Relaxed structures from a DFT study of interstitial O at the coincidence interface of RuAl(110) with Ti-terminated TiN(111)

They can include metastable forms and reference structures, such as a clean host or a free molecule. Learned potentials proposed many of the starting structures, and made any amorphous part.

A slab (Al78N63ORu78Ti84, net moment 14.6 μB), relaxed in r2SCAN with the first 68 atoms held:
304
Lattice="-2.9827 8.4365 0 -17.8964 -4.2182 0 0 0 33.09" pbc="T T F"
N -14.542 -3.151 12.512
N -12.57 -0.913 12.497
N -15.535 -0.338 12.491
N -18.515 0.248 12.505
N -10.617 1.309 12.548
N -13.598 1.882 12.526
N -16.556 2.457 12.535
N -11.647 4.104 12.512
N -14.607 4.693 12.485
N -3.623 5.074 12.537
N -17.485 -2.55 12.551
N -9.612 -1.518 12.564
N -4.587 0.071 12.612
N -7.617 0.705 12.587
N -2.596 2.283 12.603
N -5.631 2.909 12.602
N -19.497 3.048 12.554
N -8.658 3.514 12.564
N -6.622 5.694 12.595
N -9.627 6.313 12.62
N -4.571 7.875 12.579
Ti -11.995 2.434 13.645
Ti -12.896 -2.577 13.671
Ti -15.791 -1.997 13.681
Ti -18.78 -1.41 13.663
Ti -7.98 -0.923 13.706
Ti -10.929 -0.317 13.71
Ti -13.887 0.222 13.735
Ti -16.855 0.752 13.744
Ti -19.837 1.321 13.712
Ti -8.972 1.828 13.741
Ti -14.958 3.036 13.662
Ti -3.946 3.429 13.73
Ti -17.883 3.623 13.701
Ti -20.792 4.231 13.72
Ti -12.997 5.222 13.688
Ti -4.922 6.165 13.694
Ti -7.95 6.827 13.738
Ti -2.849 0.608 13.771
Ti -5.904 1.201 13.764
Ti -7.011 4.033 13.758
Ti -10.038 4.619 13.76
Ru -15.47 -3.628 15.797
Ru -12.335 0.42 15.821
Ru -9.36 0.365 15.821
Ru -15.378 0.53 15.838
Ru -18.414 0.641 15.845
Ru -15.34 4.634 15.788
Ru -6.486 0.363 15.936
Ru -0.652 0.641 15.897
Ru -12.19 4.625 15.875
Ru -6.302 4.822 15.922
Ru -3.452 4.836 15.864
Al -13.932 -1.593 16.047
Ru -3.638 0.549 16
Ru -9.165 4.659 15.965
Al -10.859 -1.746 16.077
Al -17.003 -1.483 16.068
Al -13.752 2.548 16.07
Al -10.732 2.527 16.069
Al -7.798 2.546 16.138
Al -16.845 2.63 16.089
Al -2.088 2.718 16.123
Al -19.919 2.755 16.115
Al -7.808 -1.767 16.24
Al -4.996 2.647 16.172
Al -4.99 6.977 16.248
Al -7.888 6.814 16.363
O -14.563 -3.12 5.379
Ti -12.975 -2.611 6.423
Ti -15.834 -2.044 6.429
Ti -17.874 3.691 6.443
Ti -18.858 -1.401 6.536
Ti -7.922 -0.964 6.538
Ti -10.926 -0.38 6.522
Ti -13.89 0.249 6.526
Ti -16.884 0.816 6.521
Ti -19.863 1.434 6.534
Ti -8.913 1.844 6.537
Ti -11.902 2.447 6.52
Ti -14.871 3.029 6.526
Ti -3.971 3.437 6.547
Ti -9.912 4.66 6.54
Ti -12.919 5.26 6.525
Ti -4.965 6.249 6.548
Ti -0.015 0.009 6.551
Ti -2.975 0.621 6.55
Ti -5.947 1.236 6.556
Ti -6.942 4.048 6.559
Ti -7.934 6.862 6.556
N -16.224 -3.675 7.624
N -11.24 -2.046 7.624
N -14.23 -1.453 7.619
N -17.218 -0.855 7.624
N -9.257 0.165 7.643
N -12.234 0.761 7.633
N -15.234 1.352 7.63
N -18.21 1.943 7.622
N -10.25 2.978 7.646
N -13.232 3.578 7.633
N -2.305 3.961 7.642
N -16.222 4.165 7.613
N -11.246 5.792 7.643
N -6.276 -0.438 7.675
N -1.313 1.152 7.663
N -4.291 1.76 7.675
N -7.27 2.374 7.674
N -5.289 4.573 7.674
N -8.266 5.185 7.673
N -3.299 6.771 7.661
N -6.282 7.387 7.679
Ti -14.565 -3.14 8.82
Ti -17.538 -2.536 8.844
Ti -9.582 -1.513 8.846
Ti -12.56 -0.93 8.824
Ti -15.576 -0.329 8.826
Ti -18.55 0.272 8.848
Ti -10.586 1.293 8.847
Ti -13.57 1.888 8.836
Ti -16.565 2.477 8.827
Ti -19.522 3.076 8.846
Ti -14.566 4.718 8.828
Ti -4.622 0.087 8.899
Ti -7.605 0.696 8.877
Ti -2.627 2.279 8.872
Ti -5.612 2.891 8.89
Ti -8.6 3.507 8.882
Ti -11.587 4.114 8.851
Ti -3.627 5.094 8.868
Ti -6.614 5.707 8.887
Ti -9.594 6.317 8.872
Ti -4.621 7.908 8.879
N -12.906 -2.599 10.072
N -15.879 -2.011 10.081
N -18.863 -1.41 10.102
N -7.937 -0.977 10.126
N -10.92 -0.377 10.089
N -13.902 0.208 10.072
N -2.962 0.611 10.137
N -16.878 0.803 10.078
N -5.95 1.226 10.148
N -19.859 1.404 10.1
N -8.935 1.836 10.119
N -11.919 2.432 10.085
N -14.909 3.023 10.07
N -3.963 3.416 10.127
N -17.877 3.613 10.082
N -6.954 4.037 10.138
N -20.848 4.218 10.104
N -9.934 4.65 10.119
N -12.913 5.25 10.086
N -4.951 6.236 10.129
N -7.937 6.85 10.145
Ti -16.208 -3.687 11.346
Ti -11.244 -2.051 11.326
Ti -14.215 -1.461 11.308
Ti -17.205 -0.879 11.323
Ti -12.261 0.762 11.335
Ti -15.222 1.346 11.343
Ti -18.197 1.917 11.35
Ti -10.279 2.971 11.347
Ti -13.267 3.563 11.31
Ti -16.227 4.157 11.31
Ti -6.281 -0.449 11.387
Ti -9.279 0.17 11.361
Ti -1.286 1.131 11.377
Ti -4.27 1.754 11.418
Ti -7.277 2.361 11.392
Ti -2.31 3.937 11.358
Ti -5.303 4.562 11.386
Ti -8.296 5.195 11.407
Ti -11.268 5.784 11.373
Ti -3.271 6.752 11.363
Ti -6.267 7.378 11.4
Al -16.867 4.732 18.047
Al -16.899 -3.651 18.087
Ru -15.394 -1.578 18.088
Ru -12.378 -1.64 18.081
Ru -18.389 -1.537 18.134
Al -10.866 0.449 18.071
Al -16.878 0.545 18.073
Al -13.86 0.484 18.06
Ru -15.347 2.603 18.097
Ru -12.339 2.562 18.107
Ru -9.369 2.567 18.144
Ru -18.371 2.663 18.112
Al -13.844 4.673 18.062
Al -1.973 4.785 18.1
Ru -9.386 -1.673 18.152
Al -7.918 0.464 18.154
Al -4.97 0.513 18.222
Al -1.992 0.568 18.171
Ru -6.415 2.605 18.186
Ru -3.46 2.655 18.174
Al -10.842 4.656 18.151
Al -7.855 4.699 18.209
Al -4.912 4.752 18.168
Ru -3.454 6.902 18.183
Ru -9.395 6.784 18.277
Ru -6.41 6.863 18.279
Al -16.864 -1.581 20.23
Al -13.877 -1.605 20.206
Al -10.899 -1.628 20.237
Ru -18.356 0.532 20.219
Ru -15.366 0.51 20.199
Ru -12.378 0.485 20.203
Ru -9.41 0.479 20.241
Ru -0.455 0.542 20.244
Al -16.857 2.625 20.217
Al -13.865 2.598 20.218
Ru -18.352 4.744 20.2
Ru -15.366 4.713 20.192
Ru -12.384 4.692 20.228
Al -7.931 -1.628 20.316
Ru -6.434 0.494 20.289
Ru -3.442 0.526 20.292
Al -19.838 2.644 20.263
Al -10.883 2.591 20.251
Al -7.911 2.598 20.288
Al -4.928 2.623 20.298
Al -1.953 2.641 20.272
Ru -9.393 4.699 20.28
Ru -6.404 4.725 20.292
Ru -3.43 4.749 20.259
Al -4.911 6.855 20.334
Al -7.906 6.83 20.36
Al -16.851 -3.699 22.338
Ru -15.364 -1.597 22.337
Ru -12.389 -1.61 22.342
Al -16.856 0.512 22.322
Al -13.874 0.503 22.316
Al -10.9 0.496 22.342
Ru -15.366 2.612 22.335
Ru -12.386 2.604 22.349
Al -16.857 4.725 22.315
Al -13.881 4.713 22.326
Ru -18.345 -1.59 22.363
Ru -9.418 -1.617 22.381
Al -7.925 0.496 22.376
Al -4.932 0.506 22.39
Al -1.937 0.519 22.373
Ru -18.343 2.624 22.354
Ru -9.405 2.607 22.383
Ru -6.42 2.614 22.403
Ru -3.435 2.623 22.395
Al -10.902 4.712 22.36
Al -7.908 4.721 22.388
Al -4.916 4.732 22.385
Al -1.938 4.735 22.355
Ru -9.411 6.825 22.416
Ru -6.411 6.839 22.425
Ru -3.422 6.847 22.396
Al -13.876 -1.603 24.445
Ru -18.34 0.51 24.445
Ru -15.365 0.507 24.426
Ru -12.391 0.503 24.436
Al -16.852 2.617 24.449
Al -13.879 2.612 24.445
Ru -18.343 4.729 24.435
Ru -15.37 4.721 24.43
Ru -12.394 4.717 24.449
Al -16.85 -1.599 24.452
Al -10.906 -1.607 24.466
Al -7.924 -1.607 24.495
Ru -9.413 0.502 24.462
Ru -6.426 0.505 24.48
Ru -3.431 0.511 24.479
Ru -0.443 0.515 24.459
Al -19.827 2.62 24.478
Al -10.902 2.61 24.468
Al -7.917 2.613 24.494
Al -4.925 2.616 24.5
Al -1.935 2.62 24.479
Ru -9.409 4.718 24.473
Ru -6.416 4.723 24.483
Ru -3.426 4.727 24.472
Al -7.913 6.833 24.512
Al -4.916 6.837 24.506
Al -16.842 -3.715 26.537
Ru -15.362 -1.603 26.546
Al -16.846 0.506 26.526
Al -13.881 0.505 26.523
Al -10.911 0.505 26.54
Ru -15.364 2.616 26.544
Al -16.855 4.724 26.525
Al -13.888 4.727 26.53
Al -10.91 4.727 26.548
Al -1.926 4.726 26.547
Ru -18.334 -1.601 26.561
Ru -12.397 -1.605 26.552
Ru -9.421 -1.604 26.572
Al -7.925 0.506 26.557
Al -4.927 0.505 26.563
Al -1.93 0.503 26.555
Ru -18.332 2.616 26.558
Ru -12.398 2.614 26.554
Ru -9.417 2.615 26.575
Ru -6.422 2.615 26.588
Ru -3.424 2.616 26.581
Al -7.917 4.726 26.562
Al -4.917 4.726 26.563
Ru -9.413 6.833 26.589
Ru -6.414 6.834 26.594
Ru -3.418 6.835 26.581

A slab (Al78N63ORu78Ti84, net moment 15.5 μB), relaxed in r2SCAN with the first 68 atoms held:
304
Lattice="-2.9827 8.4365 0 -17.8964 -4.2182 0 0 0 33.09" pbc="T T F"
N -14.542 -3.151 12.512
N -12.57 -0.913 12.497
N -15.535 -0.338 12.491
N -18.515 0.248 12.505
N -10.617 1.309 12.548
N -13.598 1.882 12.526
N -16.556 2.457 12.535
N -11.647 4.104 12.512
N -14.607 4.693 12.485
N -3.623 5.074 12.537
N -17.485 -2.55 12.551
N -9.612 -1.518 12.564
N -4.587 0.071 12.612
N -7.617 0.705 12.587
N -2.596 2.283 12.603
N -5.631 2.909 12.602
N -19.497 3.048 12.554
N -8.658 3.514 12.564
N -6.622 5.694 12.595
N -9.627 6.313 12.62
N -4.571 7.875 12.579
Ti -11.995 2.434 13.645
Ti -12.896 -2.577 13.671
Ti -15.791 -1.997 13.681
Ti -18.78 -1.41 13.663
Ti -7.98 -0.923 13.706
Ti -10.929 -0.317 13.71
Ti -13.887 0.222 13.735
Ti -16.855 0.752 13.744
Ti -19.837 1.321 13.712
Ti -8.972 1.828 13.741
Ti -14.958 3.036 13.662
Ti -3.946 3.429 13.73
Ti -17.883 3.623 13.701
Ti -20.792 4.231 13.72
Ti -12.997 5.222 13.688
Ti -4.922 6.165 13.694
Ti -7.95 6.827 13.738
Ti -2.849 0.608 13.771
Ti -5.904 1.201 13.764
Ti -7.011 4.033 13.758
Ti -10.038 4.619 13.76
Ru -15.47 -3.628 15.797
Ru -12.335 0.42 15.821
Ru -9.36 0.365 15.821
Ru -15.378 0.53 15.838
Ru -18.414 0.641 15.845
Ru -15.34 4.634 15.788
Ru -6.486 0.363 15.936
Ru -0.652 0.641 15.897
Ru -12.19 4.625 15.875
Ru -6.302 4.822 15.922
Ru -3.452 4.836 15.864
Al -13.932 -1.593 16.047
Ru -3.638 0.549 16
Ru -9.165 4.659 15.965
Al -10.859 -1.746 16.077
Al -17.003 -1.483 16.068
Al -13.752 2.548 16.07
Al -10.732 2.527 16.069
Al -7.798 2.546 16.138
Al -16.845 2.63 16.089
Al -2.088 2.718 16.123
Al -19.919 2.755 16.115
Al -7.808 -1.767 16.24
Al -4.996 2.647 16.172
Al -4.99 6.977 16.248
Al -7.888 6.814 16.363
O -6.286 7.381 5.369
Ti -17.881 -4.204 6.546
Ti -12.897 -2.585 6.499
Ti -15.889 -1.991 6.508
Ti -7.901 -0.965 6.543
Ti -10.91 -0.365 6.514
Ti -13.895 0.228 6.502
Ti -2.989 0.537 6.49
Ti -16.886 0.82 6.506
Ti -8.921 1.841 6.538
Ti -11.904 2.444 6.515
Ti -0.999 2.812 6.532
Ti -14.887 3.04 6.504
Ti -17.88 3.633 6.511
Ti -9.897 4.666 6.541
Ti -12.891 5.258 6.517
Ti -2.002 5.642 6.531
Ti -5.042 6.309 6.479
Ti -7.839 6.884 6.486
Ti -5.952 1.233 6.57
Ti -3.981 3.432 6.553
Ti -6.945 4.041 6.575
N -16.222 -3.674 7.629
N -11.238 -2.049 7.623
N -14.228 -1.454 7.616
N -17.225 -0.861 7.623
N -9.251 0.161 7.644
N -12.238 0.761 7.623
N -15.227 1.355 7.615
N -18.22 1.948 7.623
N -10.25 2.981 7.641
N -13.232 3.576 7.622
N -2.317 3.957 7.646
N -16.22 4.166 7.615
N -11.234 5.793 7.644
N -6.265 -0.442 7.674
N -1.317 1.144 7.652
N -4.29 1.755 7.669
N -7.272 2.37 7.673
N -5.29 4.576 7.665
N -8.261 5.19 7.668
N -3.31 6.776 7.652
N -6.282 7.392 7.816
Ti -14.565 -3.139 8.822
Ti -17.536 -2.542 8.844
Ti -9.583 -1.515 8.843
Ti -12.57 -0.921 8.824
Ti -15.562 -0.326 8.827
Ti -18.55 0.271 8.84
Ti -10.586 1.294 8.846
Ti -13.571 1.888 8.826
Ti -16.554 2.479 8.827
Ti -19.525 3.085 8.848
Ti -11.58 4.114 8.848
Ti -14.566 4.705 8.825
Ti -4.639 0.101 8.912
Ti -7.611 0.701 8.88
Ti -2.636 2.268 8.857
Ti -5.622 2.888 8.891
Ti -8.6 3.498 8.879
Ti -3.642 5.099 8.855
Ti -6.615 5.687 8.896
Ti -9.579 6.319 8.862
Ti -4.599 7.914 8.888
N -12.905 -2.599 10.071
N -15.878 -2.009 10.082
N -18.867 -1.41 10.099
N -7.934 -0.979 10.123
N -10.92 -0.378 10.088
N -13.901 0.212 10.07
N -2.961 0.615 10.143
N -16.88 0.802 10.076
N -19.863 1.402 10.097
N -8.938 1.834 10.121
N -11.922 2.432 10.082
N -14.905 3.019 10.068
N -3.963 3.417 10.123
N -17.876 3.613 10.082
N -6.955 4.035 10.143
N -20.848 4.219 10.109
N -9.932 4.651 10.117
N -12.911 5.25 10.085
N -4.947 6.234 10.133
N -5.952 1.227 10.153
N -7.94 6.849 10.15
Ti -16.209 -3.687 11.348
Ti -11.242 -2.051 11.326
Ti -14.215 -1.461 11.311
Ti -17.205 -0.878 11.325
Ti -12.261 0.762 11.334
Ti -15.223 1.345 11.343
Ti -18.196 1.916 11.35
Ti -10.279 2.97 11.346
Ti -13.266 3.564 11.309
Ti -16.227 4.158 11.313
Ti -6.282 -0.45 11.391
Ti -9.28 0.17 11.361
Ti -1.289 1.135 11.38
Ti -4.267 1.757 11.421
Ti -7.275 2.36 11.391
Ti -2.309 3.939 11.356
Ti -5.299 4.562 11.389
Ti -8.3 5.195 11.409
Ti -11.268 5.785 11.372
Ti -3.271 6.748 11.366
Ti -6.267 7.378 11.396
Al -16.867 4.732 18.047
Al -16.899 -3.651 18.087
Ru -15.394 -1.578 18.088
Ru -12.378 -1.64 18.081
Ru -18.389 -1.537 18.134
Al -10.866 0.449 18.071
Al -16.878 0.545 18.073
Al -13.86 0.484 18.06
Ru -15.347 2.603 18.097
Ru -12.339 2.562 18.107
Ru -9.369 2.567 18.145
Ru -18.371 2.663 18.112
Al -13.844 4.673 18.062
Al -1.973 4.785 18.099
Ru -9.386 -1.672 18.152
Al -7.918 0.464 18.154
Al -4.97 0.513 18.222
Al -1.992 0.568 18.171
Ru -6.415 2.605 18.186
Ru -3.46 2.655 18.174
Al -10.842 4.656 18.151
Al -7.855 4.699 18.209
Al -4.912 4.752 18.168
Ru -3.454 6.902 18.183
Ru -9.395 6.784 18.277
Ru -6.41 6.863 18.28
Al -16.864 -1.58 20.23
Al -13.877 -1.605 20.206
Al -10.899 -1.628 20.237
Ru -18.356 0.532 20.219
Ru -15.366 0.51 20.199
Ru -12.378 0.485 20.203
Ru -9.41 0.479 20.241
Ru -0.455 0.542 20.244
Al -16.857 2.625 20.216
Al -13.865 2.598 20.218
Ru -18.352 4.744 20.2
Ru -15.366 4.713 20.192
Ru -12.384 4.692 20.228
Al -7.931 -1.628 20.316
Ru -6.434 0.494 20.289
Ru -3.442 0.527 20.292
Al -19.838 2.644 20.263
Al -10.883 2.591 20.251
Al -7.911 2.598 20.289
Al -4.929 2.623 20.298
Al -1.953 2.641 20.272
Ru -9.393 4.699 20.28
Ru -6.404 4.726 20.292
Ru -3.43 4.749 20.259
Al -4.911 6.855 20.334
Al -7.906 6.831 20.36
Al -16.851 -3.699 22.338
Ru -15.364 -1.597 22.337
Ru -12.389 -1.61 22.342
Al -16.856 0.513 22.322
Al -13.874 0.503 22.316
Al -10.9 0.496 22.342
Ru -15.366 2.613 22.335
Ru -12.386 2.604 22.349
Al -16.857 4.726 22.315
Al -13.881 4.713 22.326
Ru -18.345 -1.59 22.363
Ru -9.418 -1.616 22.381
Al -7.925 0.496 22.376
Al -4.932 0.506 22.391
Al -1.936 0.519 22.373
Ru -18.343 2.624 22.354
Ru -9.405 2.607 22.383
Ru -6.42 2.614 22.403
Ru -3.435 2.623 22.395
Al -10.902 4.712 22.359
Al -7.908 4.722 22.388
Al -4.916 4.732 22.385
Al -1.938 4.735 22.355
Ru -9.411 6.826 22.416
Ru -6.411 6.839 22.425
Ru -3.422 6.847 22.396
Al -13.876 -1.603 24.445
Ru -18.34 0.51 24.445
Ru -15.365 0.507 24.426
Ru -12.391 0.503 24.436
Al -16.852 2.617 24.448
Al -13.879 2.612 24.445
Ru -18.343 4.729 24.434
Ru -15.37 4.721 24.43
Ru -12.394 4.717 24.448
Al -16.85 -1.599 24.452
Al -10.906 -1.607 24.466
Al -7.924 -1.607 24.495
Ru -9.413 0.502 24.462
Ru -6.426 0.505 24.48
Ru -3.431 0.511 24.479
Ru -0.443 0.515 24.459
Al -19.827 2.62 24.478
Al -10.902 2.611 24.468
Al -7.917 2.613 24.494
Al -4.925 2.616 24.5
Al -1.935 2.62 24.479
Ru -9.409 4.718 24.472
Ru -6.416 4.723 24.483
Ru -3.426 4.728 24.472
Al -7.913 6.833 24.512
Al -4.916 6.837 24.506
Al -16.842 -3.715 26.537
Ru -15.362 -1.603 26.546
Al -16.846 0.507 26.526
Al -13.881 0.506 26.523
Al -10.911 0.505 26.54
Ru -15.364 2.616 26.544
Al -16.855 4.724 26.525
Al -13.888 4.727 26.53
Al -10.91 4.727 26.548
Al -1.926 4.726 26.547
Ru -18.334 -1.601 26.561
Ru -12.397 -1.605 26.552
Ru -9.421 -1.604 26.572
Al -7.925 0.506 26.557
Al -4.927 0.505 26.563
Al -1.93 0.504 26.555
Ru -18.332 2.616 26.558
Ru -12.398 2.614 26.553
Ru -9.417 2.615 26.575
Ru -6.422 2.615 26.588
Ru -3.424 2.616 26.581
Al -7.917 4.726 26.562
Al -4.917 4.726 26.563
Ru -9.413 6.833 26.589
Ru -6.414 6.834 26.594
Ru -3.418 6.835 26.581

A slab (Al78N63ORu78Ti84, net moment 14.1 μB), relaxed in r2SCAN with the first 68 atoms held:
304
Lattice="-2.9827 8.4365 0 -17.8964 -4.2182 0 0 0 33.09" pbc="T T F"
N -14.542 -3.151 12.512
N -12.57 -0.913 12.497
N -15.535 -0.338 12.491
N -18.515 0.248 12.505
N -10.617 1.309 12.548
N -13.598 1.882 12.526
N -16.556 2.457 12.535
N -11.647 4.104 12.512
N -14.607 4.693 12.485
N -3.623 5.074 12.537
N -17.485 -2.55 12.551
N -9.612 -1.518 12.564
N -4.587 0.071 12.612
N -7.617 0.705 12.587
N -2.596 2.283 12.603
N -5.631 2.909 12.602
N -19.497 3.048 12.554
N -8.658 3.514 12.564
N -6.622 5.694 12.595
N -9.627 6.313 12.62
N -4.571 7.875 12.579
Ti -11.995 2.434 13.645
Ti -12.896 -2.577 13.671
Ti -15.791 -1.997 13.681
Ti -18.78 -1.41 13.663
Ti -7.98 -0.923 13.706
Ti -10.929 -0.317 13.71
Ti -13.887 0.222 13.735
Ti -16.855 0.752 13.744
Ti -19.837 1.321 13.712
Ti -8.972 1.828 13.741
Ti -14.958 3.036 13.662
Ti -3.946 3.429 13.73
Ti -17.883 3.623 13.701
Ti -20.792 4.231 13.72
Ti -12.997 5.222 13.688
Ti -4.922 6.165 13.694
Ti -7.95 6.827 13.738
Ti -2.849 0.608 13.771
Ti -5.904 1.201 13.764
Ti -7.011 4.033 13.758
Ti -10.038 4.619 13.76
Ru -15.47 -3.628 15.797
Ru -12.335 0.42 15.821
Ru -9.36 0.365 15.821
Ru -15.378 0.53 15.838
Ru -18.414 0.641 15.845
Ru -15.34 4.634 15.788
Ru -6.486 0.363 15.936
Ru -0.652 0.641 15.897
Ru -12.19 4.625 15.875
Ru -6.302 4.822 15.922
Ru -3.452 4.836 15.864
Al -13.932 -1.593 16.047
Ru -3.638 0.549 16
Ru -9.165 4.659 15.965
Al -10.859 -1.746 16.077
Al -17.003 -1.483 16.068
Al -13.752 2.548 16.07
Al -10.732 2.527 16.069
Al -7.798 2.546 16.138
Al -16.845 2.63 16.089
Al -2.088 2.718 16.123
Al -19.919 2.755 16.115
Al -7.808 -1.767 16.24
Al -4.996 2.647 16.172
Al -4.99 6.977 16.248
Al -7.888 6.814 16.363
Ti -17.89 -4.203 6.53
Ti -12.9 -2.586 6.501
Ti -15.892 -1.992 6.508
Ti -18.882 -1.392 6.531
Ti -7.923 -0.965 6.541
Ti -10.908 -0.364 6.515
Ti -13.898 0.226 6.502
Ti -16.889 0.818 6.508
Ti -19.877 1.419 6.528
Ti -8.919 1.845 6.538
Ti -11.9 2.445 6.516
Ti -14.89 3.04 6.504
Ti -17.882 3.633 6.511
Ti -9.914 4.658 6.541
Ti -12.895 5.257 6.517
Ti -4.961 6.248 6.55
Ti -2.974 0.623 6.551
Ti -5.945 1.236 6.555
Ti -3.969 3.437 6.551
Ti -6.941 4.049 6.556
Ti -7.932 6.863 6.556
N -16.224 -3.674 7.629
N -11.242 -2.048 7.623
N -14.23 -1.455 7.616
N -17.218 -0.861 7.63
N -9.254 0.165 7.648
N -12.239 0.762 7.623
N -15.228 1.354 7.615
N -18.214 1.952 7.63
N -10.25 2.979 7.647
N -13.235 3.574 7.622
N -16.222 4.166 7.616
N -11.243 5.792 7.648
N -6.275 -0.438 7.674
N -1.311 1.149 7.656
N -4.291 1.76 7.676
N -7.271 2.373 7.672
N -2.307 3.96 7.653
N -5.289 4.572 7.675
N -8.266 5.185 7.672
N -3.3 6.775 7.656
N -6.281 7.387 7.677
Ti -14.565 -3.139 8.823
Ti -17.542 -2.546 8.846
Ti -9.59 -1.515 8.845
Ti -12.573 -0.921 8.824
Ti -15.559 -0.326 8.828
Ti -18.543 0.272 8.846
Ti -10.586 1.294 8.848
Ti -13.571 1.888 8.825
Ti -16.552 2.481 8.828
Ti -19.532 3.083 8.848
Ti -14.569 4.705 8.827
Ti -4.623 0.086 8.899
Ti -7.605 0.695 8.877
Ti -2.628 2.278 8.875
Ti -5.613 2.891 8.889
Ti -8.599 3.507 8.881
Ti -11.586 4.111 8.85
Ti -3.628 5.094 8.871
Ti -6.613 5.707 8.886
Ti -9.594 6.317 8.874
Ti -4.621 7.908 8.875
N -12.906 -2.599 10.072
N -15.878 -2.01 10.081
N -18.864 -1.41 10.103
N -7.937 -0.978 10.125
N -10.921 -0.377 10.089
N -13.901 0.212 10.071
N -2.961 0.61 10.137
N -16.877 0.803 10.078
N -5.95 1.226 10.148
N -19.859 1.403 10.101
N -8.936 1.835 10.119
N -11.922 2.431 10.083
N -14.906 3.019 10.069
N -3.962 3.416 10.127
N -17.876 3.614 10.081
N -6.954 4.036 10.137
N -20.852 4.217 10.106
N -9.935 4.65 10.119
N -12.913 5.249 10.086
N -4.951 6.236 10.129
N -7.938 6.85 10.146
Ti -16.206 -3.686 11.35
Ti -11.242 -2.051 11.326
Ti -14.215 -1.462 11.312
Ti -17.205 -0.879 11.325
Ti -12.261 0.762 11.333
Ti -15.223 1.345 11.343
Ti -10.279 2.971 11.347
Ti -13.266 3.564 11.31
Ti -16.227 4.158 11.315
Ti -6.28 -0.448 11.389
Ti -9.279 0.17 11.362
Ti -1.287 1.131 11.378
Ti -4.27 1.754 11.418
Ti -18.197 1.917 11.35
Ti -7.277 2.361 11.392
Ti -2.309 3.938 11.36
Ti -5.303 4.562 11.386
Ti -8.296 5.195 11.407
Ti -11.268 5.785 11.374
Ti -3.272 6.752 11.365
Ti -6.266 7.378 11.399
Al -16.867 4.733 18.044
Al -16.9 -3.65 18.085
Ru -15.395 -1.578 18.088
Ru -12.378 -1.641 18.08
Ru -18.39 -1.536 18.134
Al -10.866 0.448 18.07
Al -16.879 0.545 18.072
Al -13.86 0.483 18.058
Ru -15.347 2.603 18.096
Ru -12.338 2.562 18.108
Ru -9.369 2.568 18.145
Ru -18.371 2.663 18.112
Al -13.842 4.673 18.061
Al -1.974 4.785 18.1
Ru -9.386 -1.672 18.151
Al -7.917 0.464 18.154
Al -4.97 0.513 18.222
Al -1.993 0.569 18.17
Ru -6.416 2.606 18.186
Ru -3.461 2.655 18.175
Al -10.84 4.657 18.153
Al -7.855 4.699 18.21
Al -4.914 4.753 18.169
Ru -3.455 6.902 18.183
Ru -9.394 6.784 18.278
Ru -6.411 6.863 18.28
Al -16.866 -1.581 20.23
Al -13.879 -1.606 20.203
Al -10.897 -1.629 20.234
Ru -18.356 0.532 20.218
Ru -15.366 0.509 20.197
Ru -12.378 0.485 20.2
Ru -9.409 0.477 20.239
Ru -0.455 0.542 20.242
Al -16.856 2.624 20.217
Al -13.865 2.598 20.218
Ru -18.352 4.743 20.197
Ru -15.366 4.712 20.188
Ru -12.382 4.69 20.229
Al -7.928 -1.63 20.317
Ru -6.433 0.492 20.289
Ru -3.442 0.526 20.294
Al -19.837 2.643 20.262
Al -10.882 2.59 20.252
Al -7.911 2.597 20.29
Al -4.929 2.622 20.301
Al -1.953 2.64 20.273
Ru -9.39 4.697 20.284
Ru -6.405 4.725 20.295
Ru -3.433 4.749 20.261
Al -4.913 6.855 20.334
Al -7.907 6.829 20.363
Al -16.85 -3.698 22.332
Ru -15.366 -1.598 22.335
Ru -12.391 -1.613 22.335
Al -16.857 0.512 22.32
Al -13.875 0.499 22.311
Al -10.9 0.493 22.335
Ru -15.364 2.61 22.339
Ru -12.388 2.602 22.349
Al -16.856 4.724 22.31
Al -13.885 4.711 22.319
Ru -18.348 -1.589 22.366
Ru -9.419 -1.62 22.376
Al -7.924 0.496 22.367
Al -4.936 0.505 22.392
Al -1.937 0.518 22.37
Ru -18.341 2.625 22.353
Ru -9.403 2.607 22.384
Ru -6.422 2.618 22.406
Ru -3.433 2.624 22.397
Al -10.893 4.71 22.368
Al -7.908 4.724 22.403
Al -4.923 4.734 22.393
Al -1.935 4.737 22.351
Ru -9.409 6.822 22.421
Ru -6.412 6.837 22.427
Ru -3.419 6.848 22.391
Al -13.876 -1.604 24.437
Ru -18.344 0.513 24.444
Ru -15.364 0.506 24.422
Ru -12.394 0.496 24.426
Ru -18.341 4.73 24.429
Ru -15.37 4.717 24.424
Ru -12.398 4.714 24.436
Al -16.849 -1.595 24.455
Al -10.91 -1.609 24.456
Al -7.928 -1.621 24.491
Ru -9.415 0.509 24.46
Ru -6.436 0.517 24.487
Ru -3.425 0.517 24.471
Ru -0.437 0.522 24.451
Al -19.826 2.624 24.473
Al -16.852 2.615 24.454
Al -13.872 2.607 24.459
Al -10.905 2.614 24.459
Al -7.919 2.615 24.484
Al -4.924 2.623 24.491
Al -1.941 2.626 24.494
Ru -9.397 4.71 24.515
Ru -6.423 4.72 24.524
Ru -3.426 4.735 24.463
Al -7.912 6.846 24.517
Al -4.913 6.844 24.494
Al -16.836 -3.696 26.533
Ru -15.351 -1.595 26.541
Ru -12.4 -1.622 26.541
Al -7.966 0.423 26.523
Al -16.839 0.516 26.524
Al -13.865 0.513 26.522
Al -10.913 0.469 26.537
Ru -15.36 2.61 26.546
Al -16.861 4.71 26.521
Al -13.886 4.69 26.532
Al -10.928 4.743 26.53
Al -4.899 4.755 26.544
Ru -18.325 -1.575 26.563
Ru -9.449 -1.636 26.566
Al -4.935 0.495 26.572
Al -1.905 0.565 26.555
Ru -18.346 2.613 26.554
Ru -12.343 2.597 26.551
Ru -9.403 2.566 26.624
Ru -6.448 2.565 26.632
Ru -3.477 2.613 26.578
Al -1.949 4.717 26.552
Al -7.893 4.918 26.614
Ru -9.439 6.869 26.592
Ru -6.361 6.912 26.593
Ru -3.417 6.862 26.573
O -7.927 3.462 27.658
